Relaxed point defects in TmCuPtSi2 (P4/nmm)

Each is one defect in a periodic cell, named by the atoms that it adds and removes. Nearby atoms may have rearranged, and its site needn't be the most stable one. Unless it was free, the lattice is the bulk crystal's, which may come from another functional.

One Tm vacancy (Cu16Pt16Si32Tm15), relaxed in r2SCAN:
79
Lattice="-7.9332 -7.9332 0 0 7.9332 10.274 -15.8664 15.8664 20.548" pbc="T T T"
Pt -6.942 -2.976 3.741
Pt -2.974 0.992 3.741
Si -8.911 -2.974 5.129
Si -6.942 -0.997 5.132
Si -4.953 0.992 5.132
Si -2.976 2.961 5.129
Pt -8.927 -0.993 6.517
Pt -4.956 2.977 6.517
Tm -10.933 0.992 7.886
Tm -6.942 0.992 7.886
Tm -6.942 4.983 7.886
Tm -2.975 4.958 7.91
Si -12.912 -0.971 8.914
Si -8.926 -0.992 8.92
Si -8.926 2.976 8.92
Si -4.957 2.976 8.92
Cu -12.897 0.992 10.277
Cu -8.918 0.992 10.275
Cu -10.917 2.975 10.267
Cu -6.942 2.968 10.275
Cu -8.925 4.967 10.267
Cu -4.958 4.967 10.267
Cu -6.942 6.947 10.277
Cu -2.984 6.941 10.267
Si -10.908 4.958 11.622
Si -6.942 4.955 11.62
Si -6.942 8.925 11.623
Si -2.971 8.925 11.62
Tm -12.892 2.974 12.648
Tm -8.924 6.942 12.648
Tm -4.959 6.942 12.648
Tm -8.925 2.975 12.664
Pt -14.875 4.96 14.015
Pt -10.908 4.958 14.037
Pt -10.91 8.925 14.015
Pt -6.942 8.925 14.027
Si -16.845 4.957 15.403
Si -12.905 4.957 15.403
Si -14.875 6.941 15.436
Si -10.907 6.955 15.403
Si -12.891 8.925 15.436
Si -8.93 8.925 15.406
Si -10.907 10.895 15.403
Si -6.942 10.913 15.406
Pt -16.871 6.928 16.792
Pt -12.878 6.928 16.792
Pt -12.878 10.921 16.792
Pt -8.927 10.91 16.791
Tm -18.817 8.925 18.16
Tm -14.875 12.867 18.16
Tm -10.908 12.891 18.184
Si -20.824 6.941 19.194
Si -16.837 6.962 19.188
Si -16.837 10.887 19.188
Si -12.912 10.887 19.188
Cu -20.831 8.925 20.549
Cu -18.832 10.909 20.541
Cu -16.859 12.882 20.541
Cu -12.891 12.882 20.541
Cu -14.875 14.881 20.549
Cu -10.899 14.874 20.541
Cu -16.853 8.925 20.551
Cu -14.875 10.903 20.551
Si -18.841 12.891 21.896
Si -14.875 12.895 21.894
Si -14.875 16.858 21.915
Si -10.912 16.858 21.894
Tm -20.825 10.908 22.938
Tm -16.857 10.907 22.922
Tm -16.858 14.875 22.938
Tm -12.892 14.875 22.938
Pt -18.841 12.891 24.311
Pt -14.875 16.858 24.319
Si -20.838 12.892 25.677
Si -18.842 14.888 25.677
Si -16.859 16.858 25.71
Si -14.875 18.842 25.71
Pt -20.823 14.873 27.065
Pt -16.871 18.855 27.066

One Pt vacancy (Cu16Pt15Si32Tm16), relaxed in r2SCAN:
79
Lattice="-7.9332 -7.9332 0 0 7.9332 10.274 -15.8664 15.8664 20.548" pbc="T T T"
Pt -6.942 -3.063 3.778
Pt -2.887 0.992 3.778
Si -6.942 -1.029 5.126
Si -4.921 0.992 5.126
Si -8.928 -2.986 5.154
Si -2.964 2.978 5.154
Pt -8.926 -0.992 6.523
Pt -4.958 2.976 6.523
Tm -10.913 0.992 7.88
Tm -6.942 0.992 7.935
Tm -6.942 4.963 7.88
Tm -2.975 4.958 7.864
Si -12.903 -0.98 8.924
Si -8.929 -0.996 8.929
Si -8.929 2.979 8.929
Si -4.954 2.979 8.929
Cu -12.902 0.992 10.302
Cu -8.946 0.992 10.274
Cu -10.917 2.974 10.273
Cu -6.942 2.996 10.274
Cu -8.924 4.967 10.273
Cu -4.959 4.967 10.273
Cu -2.983 6.943 10.273
Cu -6.942 6.952 10.302
Si -10.908 4.958 11.633
Si -6.942 4.972 11.633
Si -2.989 8.925 11.633
Si -6.942 8.925 11.661
Tm -8.907 2.957 12.649
Tm -12.888 2.979 12.7
Tm -8.929 6.938 12.7
Tm -4.954 6.938 12.7
Pt -10.908 4.958 14.038
Pt -14.875 5.047 14.052
Pt -10.997 8.925 14.052
Pt -6.942 8.925 14.06
Si -14.875 7.15 15.276
Si -13.1 8.925 15.276
Si -16.862 4.969 15.428
Si -12.888 4.969 15.428
Si -10.919 6.938 15.428
Si -8.962 8.925 15.4
Si -10.919 10.912 15.428
Si -6.942 10.946 15.4
Pt -16.834 6.966 16.793
Pt -12.916 6.966 16.793
Pt -12.916 10.884 16.793
Pt -8.926 10.909 16.797
Tm -10.908 12.891 18.138
Tm -18.836 8.925 18.154
Tm -14.875 8.925 18.163
Tm -14.875 12.887 18.154
Si -20.82 6.937 19.203
Si -16.847 6.953 19.198
Si -16.847 10.897 19.198
Si -12.903 10.897 19.198
Cu -20.803 8.925 20.548
Cu -18.833 10.907 20.547
Cu -16.857 12.883 20.547
Cu -12.893 12.883 20.547
Cu -14.875 14.853 20.548
Cu -10.9 14.876 20.547
Cu -16.848 8.925 20.576
Cu -14.875 10.898 20.576
Si -18.841 12.891 21.907
Si -14.875 12.878 21.907
Si -14.875 16.858 21.88
Si -10.895 16.858 21.907
Tm -20.842 10.891 22.923
Tm -16.841 14.892 22.923
Tm -12.909 14.892 22.923
Tm -16.862 10.912 22.974
Pt -18.841 12.891 24.312
Si -16.65 16.858 25.55
Si -14.875 18.633 25.55
Si -20.821 12.88 25.702
Si -18.83 14.871 25.702
Pt -20.824 14.874 27.071
Pt -16.834 18.817 27.067

One Cu vacancy (Cu15Pt16Si32Tm16), relaxed in r2SCAN:
79
Lattice="-7.9332 -7.9332 0 0 7.9332 10.274 -15.8664 15.8664 20.548" pbc="T T T"
Pt -6.929 -2.961 3.767
Pt -2.969 0.992 3.752
Si -8.925 -2.975 5.137
Si -4.958 0.992 5.131
Si -6.93 -0.977 5.159
Si -2.986 2.96 5.159
Pt -8.939 -0.979 6.507
Pt -4.958 2.942 6.573
Tm -10.915 0.992 7.904
Tm -6.934 4.947 7.887
Tm -2.982 4.947 7.887
Tm -6.949 0.992 7.96
Si -12.891 -0.995 8.923
Si -8.94 -1 8.913
Si -8.94 2.984 8.913
Si -4.958 2.978 8.989
Cu -12.891 0.992 10.274
Cu -8.939 0.992 10.265
Cu -10.909 2.974 10.274
Cu -6.962 2.996 10.274
Cu -8.925 4.958 10.274
Cu -4.958 4.973 10.283
Cu -6.94 6.943 10.274
Cu -2.976 6.943 10.274
Si -10.899 4.943 11.635
Si -6.95 4.973 11.635
Si -6.945 8.925 11.625
Si -2.971 8.925 11.625
Tm -12.891 2.968 12.644
Tm -4.958 6.948 12.644
Tm -8.914 2.968 12.661
Tm -8.936 6.949 12.661
Pt -14.863 4.944 14.041
Pt -10.92 4.944 14.041
Pt -10.941 8.925 13.975
Pt -6.948 8.925 14.026
Si -12.891 4.927 15.441
Si -16.858 4.958 15.411
Si -14.86 6.953 15.389
Si -10.923 6.953 15.389
Si -12.891 8.925 15.417
Si -8.956 8.925 15.381
Si -10.923 10.897 15.389
Si -6.93 10.894 15.433
Pt -12.891 6.935 16.796
Pt -16.844 6.954 16.781
Pt -12.891 10.914 16.796
Pt -8.939 10.896 16.781
Tm -18.834 8.925 18.234
Tm -14.868 8.925 18.178
Tm -14.868 12.903 18.161
Tm -10.915 12.903 18.161
Si -16.843 6.933 19.187
Si -16.843 10.917 19.187
Si -12.891 10.912 19.197
Si -12.891 14.872 19.263
Cu -16.844 8.925 20.539
Cu -18.821 10.929 20.548
Cu -14.874 10.907 20.548
Cu -16.858 12.891 20.548
Cu -14.895 14.854 20.548
Cu -10.888 14.854 20.548
Cu -12.891 12.877 20.557
Si -14.878 16.858 21.833
Si -10.905 16.858 21.833
Si -18.833 12.906 21.909
Si -14.883 12.877 21.909
Tm -20.825 10.915 22.862
Tm -16.869 10.901 22.935
Tm -16.847 14.882 22.935
Tm -12.891 14.868 22.862
Pt -14.842 16.858 24.249
Pt -18.854 12.906 24.315
Si -20.825 12.922 25.715
Si -18.853 14.889 25.707
Si -16.827 16.858 25.655
Si -14.86 18.83 25.663
Pt -20.825 14.907 27.121
Pt -16.844 18.829 27.055

One Si vacancy (Cu16Pt16Si31Tm16), relaxed in r2SCAN:
79
Lattice="-7.9332 -7.9332 0 0 7.9332 10.274 -15.8664 15.8664 20.548" pbc="T T T"
Pt -6.956 -2.971 3.743
Pt -2.944 0.992 3.774
Si -8.925 -2.975 5.137
Si -6.952 -1.002 5.137
Si -4.958 0.992 5.137
Si -2.965 2.985 5.137
Pt -8.921 -1.006 6.531
Pt -4.958 3.006 6.5
Tm -10.892 0.992 7.855
Tm -6.939 0.992 7.857
Tm -6.94 4.978 7.886
Tm -2.976 4.978 7.886
Si -12.891 -0.957 8.902
Si -8.918 -0.99 8.933
Si -8.918 2.973 8.933
Si -4.958 2.981 8.905
Cu -12.891 0.992 10.301
Cu -8.906 0.992 10.297
Cu -10.913 2.958 10.274
Cu -6.925 2.97 10.274
Cu -8.925 4.958 10.274
Cu -4.958 4.977 10.251
Cu -6.936 6.958 10.274
Cu -2.98 6.958 10.274
Si -10.91 4.951 11.615
Si -6.94 4.965 11.615
Si -6.948 8.925 11.644
Si -2.969 8.925 11.644
Tm -12.891 2.973 12.691
Tm -8.906 2.974 12.663
Tm -8.944 6.943 12.663
Tm -4.958 6.944 12.691
Pt -14.889 4.954 14.017
Pt -10.894 4.954 14.017
Pt -10.95 8.925 14.045
Pt -6.973 8.925 14.048
Si -16.858 4.958 15.411
Si -12.891 4.997 15.386
Si -14.848 6.969 15.411
Si -10.935 6.969 15.411
Si -8.964 8.925 15.436
Si -10.935 10.881 15.411
Si -6.952 10.918 15.411
Pt -16.862 6.927 16.805
Pt -12.891 6.983 16.777
Pt -12.891 10.867 16.777
Pt -8.921 10.923 16.805
Tm -18.844 8.925 18.131
Tm -14.891 8.925 18.129
Tm -14.874 12.872 18.16
Tm -10.909 12.872 18.16
Si -20.825 6.935 19.179
Si -16.865 6.943 19.207
Si -16.865 10.906 19.207
Si -12.891 10.873 19.176
Cu -20.825 8.925 20.521
Cu -18.858 10.903 20.548
Cu -14.869 10.891 20.548
Cu -16.858 12.891 20.548
Cu -12.891 12.873 20.525
Cu -14.858 14.88 20.548
Cu -10.925 14.88 20.548
Cu -16.876 8.925 20.571
Si -18.843 12.898 21.889
Si -14.873 12.885 21.889
Si -14.84 16.858 21.92
Si -10.943 16.858 21.92
Tm -16.877 10.907 22.937
Tm -16.839 14.876 22.937
Tm -20.825 10.924 22.967
Tm -12.891 14.859 22.967
Pt -18.827 12.895 24.291
Pt -14.833 16.858 24.319
Si -20.825 12.853 25.66
Si -18.831 14.865 25.685
Si -16.819 16.858 25.71
Si -14.848 18.814 25.685
Pt -20.825 14.844 27.048
Pt -16.862 18.856 27.079
